Relaxed surfaces of LaMg2Li (P42/mmc)

Miller indices refer to the conventional cell with roughly a = 5.3 Å, c = 7.5 Å. A slab's termination, or an adsorbate's site, needn't be the most stable one. Unless it was free, the lattice is the bulk crystal's, which may come from another functional.

A (100) slab (6 La, 6 Li and 12 Mg atoms), relaxed in r2SCAN with the first 8 atoms held:
24
Lattice="5.2616 0 0 0 7.4657 0 0 0 28.794" pbc="T T F"
La 2.631 0 13.082
Li 0 1.866 13.082
Mg 2.631 3.733 13.082
Li 0 5.599 13.082
Mg 0 0 15.712
Mg 2.631 1.866 15.712
La 0 3.733 15.712
Mg 2.631 5.599 15.712
La 2.631 0 7.791
Li 0 2.056 7.83
Li 0 5.409 7.83
Mg 2.631 3.733 8.112
Mg 0 0 10.321
Mg 2.631 1.803 10.453
La 0 3.733 10.478
Mg 2.631 5.663 10.453
Li 0 1.914 18.276
Mg 2.631 3.733 18.348
Li 0 5.552 18.276
La 2.631 0 18.411
Mg 0 0 20.635
La 0 3.733 20.871
Mg 2.631 1.805 21.071
Mg 2.631 5.66 21.071

A (001) slab (4 La, 4 Li and 8 Mg atoms), relaxed in r2SCAN with the first 8 atoms held:
16
Lattice="5.2616 0 0 0 5.2616 0 0 0 28.705" pbc="T T F"
La 2.631 0 11.553
Mg 0 2.631 11.553
Li 0 0 13.419
Mg 2.631 2.631 13.419
Mg 2.631 0 15.286
La 0 2.631 15.286
Li 0 0 17.152
Mg 2.631 2.631 17.152
La 0 2.631 7.763
Mg 2.631 0 8.066
Li 0 0 9.693
Mg 2.631 2.631 9.7
La 2.631 0 18.928
Mg 0 2.631 18.982
Mg 2.631 2.631 20.981
Li 0 0 21.205

A (110) slab (6 La, 6 Li and 12 Mg atoms), relaxed in r2SCAN with the first 8 atoms held:
24
Lattice="7.441 0 0 0 7.4657 0 0 0 24.9412" pbc="T T F"
Li 0 1.866 11.54
Mg 3.72 1.866 11.54
Li 0 5.599 11.54
Mg 3.72 5.599 11.54
La 1.86 0 13.401
Mg 5.581 0 13.401
Mg 1.86 3.733 13.401
La 5.581 3.733 13.401
Li 3.72 1.866 7.555
Li 3.72 5.599 7.555
Mg 0 1.866 7.677
Mg 0 5.599 7.677
Mg 1.879 0 9.707
Mg 5.562 3.733 9.707
La 5.649 0 9.783
La 1.792 3.733 9.783
Li 3.72 1.866 15.214
Li 3.72 5.599 15.214
Mg 0 1.866 15.294
Mg 0 5.599 15.294
Mg 1.866 0 16.894
Mg 5.575 3.733 16.894
La 5.52 0 17.166
La 1.921 3.733 17.166

A (112) slab (8 La, 8 Li and 16 Mg atoms), relaxed in r2SCAN:
32
Lattice="7.441 0 0 0 10.5407 0 0 0 23.5455" pbc="T T F"
Li 3.879 1.313 7.637
Mg 7.359 1.373 7.633
Mg 3.803 6.643 7.633
Li 7.283 6.584 7.637
La 1.915 3.979 7.96
La 1.806 9.25 7.96
Mg 5.543 3.974 8.179
Mg 5.619 9.244 8.179
La 5.596 1.339 10.322
La 5.565 6.609 10.322
Mg 1.875 1.345 10.39
Mg 1.846 6.615 10.39
Mg 0.044 3.983 10.577
Li 3.682 3.962 10.599
Li 0.038 9.232 10.599
Mg 3.676 9.253 10.577
Li 7.403 1.378 12.946
Li 3.759 6.649 12.946
Mg 3.765 1.358 12.969
Mg 7.397 6.628 12.969
La 1.876 4.002 13.224
Mg 5.595 3.996 13.156
La 1.845 9.272 13.224
Mg 5.566 9.266 13.156
Mg 1.822 1.367 15.367
Mg 1.898 6.637 15.367
La 5.635 1.361 15.585
La 5.526 6.631 15.585
Li 0.158 4.027 15.909
Mg 3.638 3.967 15.912
Mg 0.082 9.238 15.912
Li 3.562 9.297 15.909

A (111) slab (16 La, 16 Li and 32 Mg atoms), relaxed in r2SCAN:
64
Lattice="7.441 0 0 0 16.6828 0 0 0 28.9597" pbc="T T F"
Li 3.622 0.417 7.739
Mg 7.401 0.392 7.912
La 5.622 14.295 8.718
La 1.895 6.119 8.79
Mg 5.615 5.873 9.02
Mg 1.819 14.44 8.964
Mg 0.045 3.285 9.232
Li 3.776 3.276 9.267
Li 0.21 11.612 9.277
Mg 3.581 11.728 9.296
La 5.484 9.134 10.196
Mg 5.567 0.809 10.398
La 1.821 0.809 10.518
Mg 1.892 9.163 10.494
Mg 3.787 15.014 11.236
Li 3.704 6.702 11.318
Mg 0.014 6.798 11.276
Li 7.355 15.032 11.251
Mg 1.886 4.214 11.912
La 5.635 4.178 11.867
La 1.833 12.541 11.908
Mg 5.586 12.504 11.884
Mg 7.378 10.007 12.718
Mg 3.797 1.73 12.848
Li 3.745 10.043 12.767
Li 7.387 1.703 12.86
Mg 1.867 15.866 13.646
La 1.865 7.572 13.731
Mg 5.555 7.562 13.677
La 5.588 15.864 13.698
Mg 3.762 5.039 14.436
Li 7.405 5.057 14.474
Mg 0.041 13.369 14.524
Li 3.685 13.351 14.486
La 5.586 10.836 15.229
La 1.867 2.545 15.262
Mg 5.588 2.542 15.313
Mg 1.835 10.847 15.283
Li 3.667 0.023 16.1
Mg 0.077 16.679 16.112
Li 0.024 8.366 16.193
Mg 3.658 8.402 16.241
Mg 5.607 14.195 17.047
Mg 1.866 5.905 17.075
La 5.553 5.867 17.052
La 1.914 14.23 17.092
Li 7.424 11.707 17.641
Mg 0.067 3.395 17.724
Li 3.635 3.376 17.708
Mg 3.734 11.61 17.684
La 5.542 0.917 18.442
Mg 5.613 9.245 18.466
Mg 1.847 0.917 18.562
La 1.763 9.275 18.764
Mg 7.301 6.681 19.663
Li 3.93 6.797 19.683
Li 0.055 15.133 19.693
Mg 3.766 15.123 19.728
Mg 1.895 12.535 19.94
Mg 5.539 3.969 19.996
La 1.902 4.114 20.242
La 5.616 12.29 20.169
Mg 3.68 1.334 21.048
Li 7.342 1.308 21.22

A (113) slab (20 La, 20 Li and 40 Mg atoms), relaxed in r2SCAN:
80
Lattice="7.441 0 0 0 26.8564 0 0 0 25.9825" pbc="T T F"
La 1.919 24.887 7.967
Li 0.021 0.839 8.133
Mg 3.6 0.89 8.197
Mg 5.51 25.217 8.185
Li 3.477 13.967 8.292
Mg 7.346 14.104 8.545
La 1.787 3.574 8.924
Li 3.86 6.297 8.979
Mg 7.395 6.338 9.043
Mg 5.574 3.476 9.092
La 5.495 16.913 9.149
Li 0.203 19.617 9.113
Mg 3.568 19.627 9.112
Mg 1.871 16.834 9.301
La 1.912 8.943 9.848
La 5.577 22.199 9.851
Mg 5.543 8.835 10.096
Mg 1.886 22.24 10.144
Li 7.244 11.53 10.271
Mg 3.921 11.571 10.26
Li 3.72 24.772 10.537
Mg 7.437 24.786 10.505
La 5.553 0.54 10.803
Mg 1.832 0.493 10.867
La 1.835 14.026 11.123
Mg 5.537 14.068 11.191
Li 0.031 3.063 11.531
Mg 3.65 3.082 11.512
La 5.591 5.748 11.644
Mg 1.882 5.757 11.724
Mg 7.388 16.568 11.737
Li 3.745 16.537 11.779
La 1.887 19.154 11.843
Mg 5.589 19.144 11.908
Mg 0.05 8.307 12.354
Li 3.68 8.28 12.406
Li 7.379 21.688 12.52
Mg 3.794 21.719 12.552
Mg 1.86 10.865 12.991
La 5.581 10.865 12.991
La 1.86 24.293 12.991
Mg 5.581 24.293 12.991
Mg 7.367 0.01 13.431
Li 3.782 0.041 13.462
Li 0.041 13.449 13.577
Mg 3.67 13.422 13.628
La 1.833 2.576 14.139
Mg 5.572 2.586 14.074
Mg 3.774 5.162 14.245
Li 7.416 5.193 14.204
Mg 1.838 15.972 14.258
La 5.571 15.982 14.338
Mg 0.07 18.648 14.47
Li 3.689 18.667 14.451
Mg 5.625 7.661 14.792
La 1.885 7.703 14.859
Mg 1.889 21.237 15.115
La 5.608 21.19 15.18
Li 0 23.814 15.445
Mg 3.725 23.8 15.478
Li 3.917 10.199 15.712
Mg 7.241 10.159 15.723
Mg 1.834 26.346 15.838
Mg 5.618 12.895 15.887
La 1.809 12.787 16.134
La 5.584 26.387 16.132
Mg 1.849 4.896 16.681
La 5.667 4.816 16.834
Mg 0.153 2.102 16.87
Li 3.518 2.112 16.87
Mg 3.767 15.392 16.939
Mg 5.587 18.253 16.89
Li 7.302 15.433 17.003
La 1.933 18.155 17.059
Mg 3.816 7.626 17.437
Li 0.244 7.763 17.69
Mg 0.121 20.84 17.785
Li 3.7 20.891 17.85
Mg 5.652 23.369 17.798
La 1.801 23.7 18.015

A (101) slab (6 La, 6 Li and 12 Mg atoms), relaxed in r2SCAN with the first 8 atoms held:
24
Lattice="5.2616 0 0 0 9.1335 0 0 0 27.4672" pbc="T T F"
La 2.631 3.071 12.121
La 0 7.638 12.121
Mg 2.631 0.03 13.196
Li 0 4.597 13.196
Mg 0 1.556 14.271
Mg 2.631 6.123 14.271
Mg 2.631 3.082 15.346
Li 0 7.648 15.346
La 0 1.328 7.85
La 2.631 6.343 7.776
Mg 2.631 3.135 8.86
Li 0 7.556 9.122
Mg 0 4.571 9.898
Mg 2.631 0.04 9.968
Li 0 1.542 11.044
Mg 2.631 6.119 10.978
La 2.631 0.012 16.482
La 0 4.631 16.452
Mg 2.631 6.11 18.057
Li 0 1.552 18.163
Mg 0 7.666 18.337
Mg 2.631 3.072 18.374
Mg 2.631 0.053 19.544
Li 0 4.631 19.681

A (210) slab (10 La, 10 Li and 20 Mg atoms), relaxed in r2SCAN with the first 16 atoms held:
40
Lattice="7.4657 0 0 0 11.7653 0 0 0 26.2287" pbc="T T F"
La 0 0 11.35
Mg 3.733 0 11.35
Mg 1.866 5.883 11.35
Mg 5.599 5.883 11.35
Mg 0 3.53 12.526
La 3.733 3.53 12.526
Li 1.866 9.412 12.526
Li 5.599 9.412 12.526
Mg 1.866 1.177 13.703
Mg 5.599 1.177 13.703
La 0 7.059 13.703
Mg 3.733 7.059 13.703
Li 1.866 4.706 14.879
Li 5.599 4.706 14.879
Mg 0 10.589 14.879
La 3.733 10.589 14.879
Li 1.977 7.435 7.753
Li 5.489 7.435 7.753
La 3.733 1.459 7.992
Mg 0 1.29 8.257
Mg 1.862 10.514 8.868
Mg 5.604 10.514 8.868
La 0 4.639 8.966
Mg 3.733 4.798 9.158
Mg 0 8.202 10.184
Li 1.87 2.424 10.318
Li 5.596 2.424 10.318
La 3.733 8.27 10.364
La 0 2.433 15.952
Mg 3.733 2.399 15.977
Mg 1.855 8.167 16.009
Mg 5.611 8.167 16.009
Mg 0 5.814 17.095
La 3.733 5.855 17.315
Li 1.949 0.133 17.433
Li 5.517 0.133 17.433
Mg 3.733 9.321 18.086
La 0 9.204 18.369
Mg 1.851 3.216 18.477
Mg 5.615 3.216 18.477
